Relaxed structures: Fm-3m Rb2O(110) on Pm-3m SrTiO3(110)

2 cells of Rb2O(110) on 3 of SrTiO3(110), with [001] along [1-11]; the film is strained by +0.8% and +0.8% in the plane and −0.6% along its normal. The learned potential PET-MAD placed the film on the substrate, for up to three pairs of terminations. DFT then relaxed up to 6 Å on each side of the interface, with the rest of the substrate held and the rest of the film rigid, and the same atoms of each slab alone.

The interface (79 O, 32 Rb, 21 Sr and 21 Ti atoms), relaxed in r2SCAN+rVV10:
153
Lattice="3.902 5.5182 0 -7.804 5.5182 0 0 0 51.2" pbc="T T F"
O -5.85 4.438 6.73
O -1.948 4.438 6.73
O 1.954 4.438 6.73
O 0.002 2.602 7.635
O -3.9 8.12 7.635
O 0.002 8.12 7.635
Sr 0.002 0.075 7.812
Ti -1.95 3.034 7.758
Ti 1.952 3.034 7.758
Sr -3.901 5.593 7.812
Sr 0.001 5.593 7.812
Ti -1.95 8.552 7.758
O -5.852 6.721 9.048
O -1.95 6.721 9.048
O 1.952 6.721 9.048
O -1.952 3.964 9.308
O 1.951 3.964 9.308
O -1.952 9.482 9.308
O -3.902 5.501 10.543
O 0 5.502 10.543
Ti -5.851 5.583 10.536
Ti -1.949 5.583 10.536
Ti 1.953 5.583 10.536
O -3.902 11.02 10.543
Sr -3.901 2.793 10.582
Sr 0.001 2.793 10.582
Sr -3.901 8.312 10.582
O -1.951 1.38 11.928
O -5.853 4.139 11.928
O -1.951 4.139 11.928
O 1.951 4.139 11.928
O -5.853 6.898 11.928
O -1.951 6.898 11.928
Sr 0 0 13.308
O -3.902 2.759 13.308
Ti -1.951 2.759 13.308
O 0 2.759 13.308
Ti 1.951 2.759 13.308
Sr -3.902 5.518 13.308
Sr 0 5.518 13.308
O -3.902 8.277 13.308
Ti -1.951 8.277 13.308
O -1.951 1.38 14.688
O -5.853 4.139 14.688
O -1.951 4.139 14.688
O 1.951 4.139 14.688
O -5.853 6.898 14.688
O -1.951 6.898 14.688
O 0 0 16.067
Sr -3.902 2.759 16.067
Sr 0 2.759 16.067
Ti -5.853 5.518 16.067
O -3.902 5.518 16.067
Ti -1.951 5.518 16.067
O 0 5.518 16.067
Ti 1.951 5.518 16.067
Sr -3.902 8.277 16.067
O -1.951 1.38 17.447
O -5.853 4.139 17.447
O -1.951 4.139 17.447
O 1.951 4.139 17.447
O -5.853 6.898 17.447
O -1.951 6.898 17.447
Sr 0 0 18.826
O -3.902 2.759 18.826
Ti -1.951 2.759 18.826
O 0 2.759 18.826
Ti 1.951 2.759 18.826
Sr -3.902 5.518 18.826
Sr 0 5.518 18.826
O -3.902 8.277 18.826
Ti -1.951 8.277 18.826
O -5.835 4.137 20.153
O 1.933 4.125 20.175
O -1.95 4.165 20.156
O -1.955 1.405 20.277
O -5.839 6.907 20.275
O -1.959 6.916 20.267
Sr -3.889 2.756 21.511
Sr -3.928 8.299 21.519
O -3.9 10.963 21.485
Sr 0.011 2.725 21.551
O -3.898 5.454 21.601
Ti -1.946 5.546 21.551
O -0.004 5.494 21.598
Ti -5.901 5.559 21.615
Ti 1.992 5.562 21.635
O -1.909 3.917 22.805
O -1.938 9.417 22.782
O 1.888 3.911 22.855
O -5.869 6.677 23.123
O -1.977 6.67 23.12
O 2 6.662 23.109
Sr -3.908 5.492 24.151
Sr 0 5.499 24.2
Ti -1.948 2.936 24.318
O 0.033 8.02 24.346
Ti -1.938 8.416 24.259
Ti 1.927 2.926 24.359
O -0.032 2.518 24.547
O -3.906 8.051 24.586
Sr -7.742 5.495 25.338
O -5.667 4.204 25.444
O -1.976 4.348 25.422
O 1.8 4.254 25.532
O 0.202 0.323 27.599
Rb -0.552 3.019 27.639
Rb -4.031 5.135 27.56
Rb -2.519 8.347 27.838
Rb 1.316 5.779 27.938
O -3.647 2.716 28.346
Rb -6.364 6.92 29.955
O -3.535 6.955 30.139
Rb -4.497 9.726 30.149
O 0.48 4.139 30.175
Rb -2.515 4.103 30.308
Rb -0.685 6.826 30.35
O -3.501 2.778 32.541
Rb -0.575 2.778 32.541
O -7.403 5.537 32.541
Rb -4.476 5.537 32.541
Rb 1.377 5.537 32.541
Rb -2.525 8.297 32.541
Rb -2.525 4.158 34.897
O 0.401 4.158 34.897
Rb -6.427 6.917 34.897
O -3.501 6.917 34.897
Rb -0.574 6.917 34.897
Rb -4.476 9.676 34.897
O -3.501 2.778 37.253
Rb -0.575 2.778 37.253
O -7.403 5.537 37.253
Rb -4.476 5.537 37.253
Rb 1.377 5.537 37.253
Rb -2.525 8.297 37.253
Rb -2.525 4.158 39.609
O 0.401 4.158 39.609
Rb -6.427 6.917 39.609
O -3.501 6.917 39.609
Rb -0.574 6.917 39.609
Rb -4.476 9.676 39.609
Rb -0.586 2.758 41.967
Rb -4.488 5.518 41.967
Rb 1.385 5.55 41.968
Rb -2.518 8.309 41.968
O -3.505 2.771 42.156
O -7.407 5.53 42.156
O 0.394 4.152 44.081
O -3.509 6.911 44.081
Rb -0.612 6.858 44.449
Rb -4.514 9.617 44.449
Rb -2.47 4.225 44.45
Rb -6.372 6.984 44.45

The strained slab of Fm-3m Rb2O(110) alone (16 O and 32 Rb atoms), relaxed in r2SCAN+rVV10:
48
Lattice="3.902 5.5182 0 -7.804 5.5182 0 0 0 30.24" pbc="T T F"
Rb -0.599 2.75 6.807
Rb -4.49 5.505 6.808
Rb 1.442 5.639 6.801
Rb -2.466 8.406 6.798
O -3.485 2.819 7.129
O -7.391 5.571 7.129
O 0.417 4.189 9.078
O -3.485 6.948 9.079
Rb -0.576 6.929 9.243
Rb -6.4 6.963 9.246
Rb -4.478 9.685 9.248
Rb -2.496 4.206 9.251
O -3.486 2.81 11.589
Rb -0.56 2.81 11.589
O -7.388 5.569 11.589
Rb -4.462 5.569 11.589
Rb 1.391 5.569 11.589
Rb -2.511 8.328 11.589
Rb -2.511 4.189 13.945
O 0.416 4.189 13.945
Rb -6.413 6.948 13.945
O -3.486 6.948 13.945
Rb -0.56 6.948 13.945
Rb -4.462 9.707 13.945
O -3.486 2.81 16.301
Rb -0.56 2.81 16.301
O -7.388 5.569 16.301
Rb -4.462 5.569 16.301
Rb 1.391 5.569 16.301
Rb -2.511 8.328 16.301
Rb -2.511 4.189 18.657
O 0.416 4.189 18.657
Rb -6.413 6.948 18.657
O -3.486 6.948 18.657
Rb -0.56 6.948 18.657
Rb -4.462 9.707 18.657
Rb -0.571 2.79 21.015
Rb -4.473 5.549 21.015
Rb 1.399 5.581 21.017
Rb -2.503 8.34 21.017
O -3.49 2.803 21.205
O -7.392 5.562 21.205
O 0.408 4.184 23.13
O -3.494 6.943 23.13
Rb -2.455 4.257 23.499
Rb -0.598 6.889 23.497
Rb -6.357 7.016 23.499
Rb -4.5 9.649 23.497
